Relaxed structures: P4/mmm MnIr(112) on P21/c Ca3WO6(010)

2 cells of MnIr(112) on 1 of Ca3WO6(010), with [11-1] along [100]; the film is strained by +4.7% and +3.2% in the plane and −4.3% along its normal. The learned potential PET-MAD placed the film on the substrate, for up to three pairs of terminations. DFT then relaxed up to 6 Å on each side of the interface, with the rest of the substrate held and the rest of the film rigid, and the same atoms of each slab alone.

The interface (21 Ca, 18 Ir, 18 Mn, 42 O and 7 W atoms), relaxed in r2SCAN+rVV10:
106
Lattice="5.5181 0 0 -0.049 7.967 0 0 0 44.8" pbc="T T F"
O 0.606 3.938 6.877
O 1.23 0.203 6.964
O 3.312 1.771 7.413
Ca 2.671 3.963 7.553
Ca 0.148 5.954 7.6
Ca -0.004 2.08 7.865
O 2.414 6.21 8.042
W 2.682 0.155 8.063
O 4.418 7.691 8.589
O 4.513 4.571 9.153
O 1.937 0.573 9.644
O 1.608 3.686 9.67
O 4.903 2.21 10.294
Ca 2.814 5.79 10.389
W -0.005 3.988 10.641
Ca 5.451 0.039 10.684
O 0.58 5.817 10.959
Ca 2.705 2.197 11.11
O 3.951 4.345 11.749
O 3.631 7.401 11.988
O 0.896 3.417 12.29
O 1.186 0.404 12.576
Ca 5.389 6.024 13.244
O 3.387 1.795 13.281
W 2.759 0 13.592
Ca 2.735 3.983 13.592
Ca 0.08 1.944 13.94
O 2.082 6.172 13.903
O 4.283 7.563 14.608
O 4.573 4.55 14.894
O 1.838 0.566 15.196
O 1.548 3.579 15.482
Ca 2.815 5.927 16.15
O 4.866 2.189 16.186
Ca 0 0 16.498
W -0.025 3.983 16.498
Ca 2.654 2.04 16.845
O 0.604 5.778 16.809
O 3.921 4.388 17.513
O 3.631 7.401 17.799
O 0.896 3.417 18.101
O 1.186 0.404 18.387
O 3.387 1.795 19.092
Ca 5.389 6.024 19.055
W 2.759 0 19.403
Ca 2.735 3.983 19.403
O 2.082 6.172 19.714
Ca 0.08 1.944 19.751
O 4.283 7.563 20.419
O 4.573 4.55 20.705
O 1.845 0.57 21.011
O 1.518 3.574 21.244
Ca 2.809 5.884 21.937
O 4.869 2.164 22.027
W 5.486 3.972 22.314
Ca -0.025 7.946 22.298
O 0.605 5.768 22.631
Ca 2.641 2.11 22.651
O 3.894 4.34 23.308
O 3.656 7.332 23.604
O 0.962 3.415 23.847
O 1.221 0.413 24.2
Ca 5.441 5.972 24.894
O 3.225 1.822 24.962
W 2.743 7.943 25.147
Ca 2.727 4.048 25.301
Ca 5.479 1.986 25.451
O 2.084 6.256 25.596
O 4.539 7.761 25.975
O 4.84 4.128 26.055
Ir 2.004 0.027 27.815
Mn 4.62 7.87 27.844
Mn 4.694 4.025 27.868
Ir 1.899 3.919 28.101
Mn 0.579 1.907 29.077
Ir 3.37 1.934 29.064
Ir 3.322 5.934 29.101
Mn 0.59 5.984 29.117
Ir 4.876 3.937 30.432
Mn 2.085 7.93 30.438
Ir 4.828 7.928 30.42
Mn 2.13 3.937 30.514
Ir 0.828 1.946 31.714
Mn 3.602 1.949 31.668
Ir 0.805 5.947 31.719
Mn 3.581 5.935 31.684
Ir 2.327 3.944 33.037
Mn 5.086 3.944 33.037
Ir 2.303 7.928 33.037
Mn 5.062 7.928 33.037
Mn 1.056 1.952 34.296
Ir 3.815 1.952 34.296
Mn 1.031 5.936 34.296
Ir 3.791 5.936 34.296
Mn 2.519 3.944 35.555
Ir 5.279 3.944 35.555
Mn 2.495 7.928 35.555
Ir 5.254 7.928 35.555
Ir 1.248 1.952 36.814
Mn 4.007 1.952 36.814
Ir 1.224 5.936 36.814
Mn 3.983 5.936 36.814
Ir 2.712 3.944 38.073
Mn 5.471 3.944 38.073
Ir 2.687 7.928 38.073
Mn 5.446 7.928 38.073

The slab of P21/c Ca3WO6(010) alone (21 Ca, 42 O and 7 W atoms), relaxed in r2SCAN+rVV10:
70
Lattice="5.5181 0 0 -0.049 7.967 0 0 0 33.6" pbc="T T F"
O 0.606 3.938 7.18
O 1.23 0.203 7.267
O 3.312 1.771 7.717
Ca 2.671 3.963 7.857
Ca 0.148 5.954 7.903
Ca -0.004 2.08 8.168
O 2.414 6.21 8.345
W 2.682 0.155 8.366
O 4.418 7.691 8.892
O 4.513 4.571 9.456
O 1.937 0.573 9.947
O 1.608 3.686 9.973
O 4.903 2.21 10.597
Ca 2.814 5.79 10.692
W -0.005 3.988 10.944
Ca 5.451 0.039 10.987
O 0.58 5.817 11.262
Ca 2.705 2.197 11.413
O 3.951 4.345 12.053
O 3.631 7.401 12.291
O 0.896 3.417 12.593
O 1.186 0.404 12.879
Ca 5.389 6.024 13.547
O 3.387 1.795 13.584
W 2.759 0 13.895
Ca 2.735 3.983 13.895
Ca 0.08 1.944 14.243
O 2.082 6.172 14.206
O 4.283 7.563 14.911
O 4.573 4.55 15.197
O 1.838 0.566 15.499
O 1.548 3.579 15.785
O 4.866 2.189 16.49
Ca 2.815 5.927 16.453
Ca 0 0 16.801
W -0.025 3.983 16.801
Ca 2.654 2.04 17.148
O 0.604 5.778 17.112
O 3.921 4.388 17.817
O 3.631 7.401 18.103
O 0.896 3.417 18.404
O 1.186 0.404 18.691
O 3.387 1.795 19.395
Ca 5.389 6.024 19.359
W 2.759 0 19.706
Ca 2.735 3.983 19.706
O 2.082 6.172 20.018
Ca 0.08 1.944 20.054
O 4.283 7.563 20.722
O 4.573 4.55 21.008
O 1.839 0.598 21.305
O 1.523 3.629 21.554
Ca 2.774 5.777 22.186
O 4.889 2.155 22.343
Ca 0.025 7.933 22.606
W 5.48 3.981 22.657
Ca 2.657 2.183 22.919
O 0.575 5.762 23
O 3.86 4.298 23.623
O 3.551 7.392 23.666
O 0.961 3.399 24.146
O 1.071 0.298 24.685
W 2.799 7.821 25.238
O 3.068 1.768 25.269
Ca 5.469 5.895 25.416
Ca 5.33 2.022 25.722
Ca 2.801 4.016 25.739
O 2.153 6.213 25.888
O 4.257 7.777 26.329
O 4.856 4.041 26.401

The strained slab of P4/mmm MnIr(112) alone (18 Ir and 18 Mn atoms), relaxed in r2SCAN+rVV10:
36
Lattice="5.5181 0 0 -0.049 7.967 0 0 0 24" pbc="T T F"
Mn 4.392 3.956 6.828
Mn 4.368 7.94 6.828
Ir 1.685 3.953 6.993
Ir 1.66 7.936 6.993
Ir 3.119 1.961 8.05
Ir 3.094 5.944 8.05
Mn 0.356 1.963 8.075
Mn 0.331 5.947 8.075
Mn 1.869 3.953 9.426
Ir 4.64 3.952 9.407
Mn 1.845 7.937 9.426
Ir 4.616 7.935 9.407
Mn 3.373 1.961 10.649
Mn 3.349 5.944 10.649
Ir 0.603 1.961 10.698
Ir 0.579 5.945 10.698
Ir 2.087 3.953 12
Mn 4.846 3.953 12
Ir 2.062 7.936 12
Mn 4.821 7.936 12
Mn 0.816 1.961 13.259
Ir 3.575 1.961 13.259
Mn 0.791 5.944 13.259
Ir 3.55 5.944 13.259
Mn 2.279 3.953 14.518
Ir 5.038 3.953 14.518
Mn 2.255 7.936 14.518
Ir 5.014 7.936 14.518
Ir 1.008 1.961 15.777
Mn 3.767 1.961 15.777
Ir 0.983 5.944 15.777
Mn 3.743 5.944 15.777
Ir 2.471 3.953 17.036
Mn 5.23 3.953 17.036
Ir 2.447 7.936 17.036
Mn 5.206 7.936 17.036

The interface (21 Ca, 18 Ir, 18 Mn, 42 O and 7 W atoms), relaxed in r2SCAN+rVV10:
106
Lattice="5.5181 0 0 -0.049 7.967 0 0 0 44.8" pbc="T T F"
O 3.749 7.2 6.592
O 1.146 0.306 7.111
O 3.401 1.782 7.735
Ca -0.034 6.349 7.874
W 2.743 7.961 7.85
Ca 2.848 3.916 8.181
O 2.144 6.034 8.285
Ca 0.05 1.694 8.571
O 4.71 4.478 9.197
O 4.231 7.63 9.168
O 1.778 0.382 9.681
O 1.512 3.42 9.861
Ca 2.775 6.134 10.505
O 4.821 2.172 10.701
W 5.488 3.963 10.935
Ca 5.458 7.935 11.002
Ca 2.615 1.905 11.238
O 0.619 5.74 11.218
O 3.917 4.434 11.87
O 3.631 7.401 12.234
O 0.896 3.417 12.536
O 1.186 0.404 12.823
O 3.387 1.795 13.527
Ca 5.389 6.024 13.491
W 2.759 0 13.838
Ca 2.735 3.983 13.838
O 2.082 6.172 14.149
Ca 0.08 1.944 14.186
O 4.283 7.563 14.854
O 4.573 4.55 15.14
O 1.838 0.566 15.442
O 1.548 3.579 15.728
O 4.866 2.189 16.433
Ca 2.815 5.927 16.396
Ca 0 0 16.744
W -0.025 3.983 16.744
Ca 2.654 2.04 17.092
O 0.604 5.778 17.055
O 3.921 4.388 17.76
O 3.631 7.401 18.046
O 0.896 3.417 18.348
O 1.186 0.404 18.634
O 3.387 1.795 19.339
Ca 5.389 6.024 19.302
W 2.759 0 19.65
Ca 2.735 3.983 19.65
Ca 0.08 1.944 19.997
O 2.082 6.172 19.961
O 4.283 7.563 20.666
O 4.573 4.55 20.952
O 1.834 0.595 21.227
O 1.569 3.619 21.547
O 4.909 2.203 22.239
Ca 2.838 5.883 22.203
Ca -0.033 7.955 22.488
W -0.006 3.991 22.583
Ca 2.675 2.079 22.822
O 0.632 5.777 22.833
O 3.98 4.404 23.669
O 3.689 7.34 23.796
O 0.957 3.435 24.189
O 1.206 0.23 24.344
O 3.471 1.793 24.891
Ca -0.026 6.122 25.042
W 2.836 0.035 25.366
Ca 0.059 1.704 25.64
Ca 2.768 3.959 25.619
O 2.087 6.213 25.931
O 4.328 7.59 26.383
O 1.969 0.963 26.765
Mn 1.866 6.407 27.979
Ir 4.688 6.397 28.146
Mn 1.825 2.311 28.16
Ir 4.628 2.555 28.253
Ir 0.566 4.465 29.27
Mn 3.275 4.474 29.312
Mn 3.349 0.445 29.383
Ir 0.515 0.451 29.379
Ir 2.025 6.432 30.632
Ir 2.099 2.443 30.677
Mn 4.855 2.449 30.729
Mn 4.786 6.413 30.673
Mn 0.814 0.449 31.924
Mn 0.789 4.446 31.887
Ir 3.571 0.438 31.968
Ir 3.535 4.434 31.953
Mn 2.293 2.443 33.266
Ir 5.053 2.443 33.266
Mn 2.269 6.426 33.266
Ir 5.028 6.426 33.266
Ir 1.022 0.451 34.525
Mn 3.781 0.451 34.525
Ir 0.998 4.435 34.525
Mn 3.757 4.435 34.525
Ir 2.486 2.443 35.784
Mn 5.245 2.443 35.784
Ir 2.461 6.426 35.784
Mn 5.221 6.426 35.784
Mn 1.215 0.451 37.044
Ir 3.974 0.451 37.044
Mn 1.19 4.435 37.044
Ir 3.949 4.435 37.044
Mn 2.678 2.443 38.303
Ir 5.437 2.443 38.303
Mn 2.654 6.426 38.303
Ir 5.413 6.426 38.303

The slab of P21/c Ca3WO6(010) alone (21 Ca, 42 O and 7 W atoms), relaxed in r2SCAN+rVV10:
70
Lattice="5.5181 0 0 -0.049 7.967 0 0 0 33.6" pbc="T T F"
O 3.749 7.2 6.654
O 1.146 0.306 7.173
O 3.401 1.782 7.796
Ca -0.034 6.349 7.936
W 2.743 7.961 7.912
Ca 2.848 3.916 8.242
O 2.144 6.034 8.347
Ca 0.05 1.694 8.633
O 4.231 7.63 9.23
O 4.71 4.478 9.259
O 1.778 0.382 9.743
O 1.512 3.42 9.923
Ca 2.775 6.134 10.567
O 4.821 2.172 10.763
W 5.488 3.963 10.997
Ca 5.458 7.935 11.063
Ca 2.615 1.905 11.3
O 0.619 5.74 11.28
O 3.917 4.434 11.931
O 3.631 7.401 12.296
O 0.896 3.417 12.598
O 1.186 0.404 12.884
O 3.387 1.795 13.589
Ca 5.389 6.024 13.552
W 2.759 0 13.9
Ca 2.735 3.983 13.9
Ca 0.08 1.944 14.248
O 2.082 6.172 14.211
O 4.283 7.563 14.916
O 4.573 4.55 15.202
O 1.838 0.566 15.504
O 1.548 3.579 15.79
O 4.866 2.189 16.495
Ca 2.815 5.927 16.458
Ca 0 0 16.806
W -0.025 3.983 16.806
O 0.604 5.778 17.117
Ca 2.654 2.04 17.154
O 3.921 4.388 17.821
O 3.631 7.401 18.108
O 0.896 3.417 18.41
O 1.186 0.404 18.696
O 3.387 1.795 19.4
Ca 5.389 6.024 19.364
W 2.759 0 19.712
Ca 2.735 3.983 19.712
O 2.082 6.172 20.023
Ca 0.08 1.944 20.059
O 4.283 7.563 20.727
O 4.573 4.55 21.013
O 1.832 0.584 21.277
O 1.573 3.547 21.691
O 4.864 2.23 22.323
Ca 2.858 6.033 22.308
Ca 0.017 0.032 22.537
W -0.012 4.005 22.612
O 0.643 5.8 22.839
Ca 2.7 1.843 23.03
O 3.966 4.534 23.692
O 3.693 7.576 23.844
O 1.24 0.346 24.368
O 0.781 3.489 24.352
Ca 5.431 6.267 24.967
O 3.347 1.921 25.236
Ca 2.644 4.034 25.387
Ca 0.001 1.616 25.69
W 2.692 7.965 25.666
O 2.084 6.178 25.775
O 4.339 7.661 26.413
O 1.746 0.747 26.942
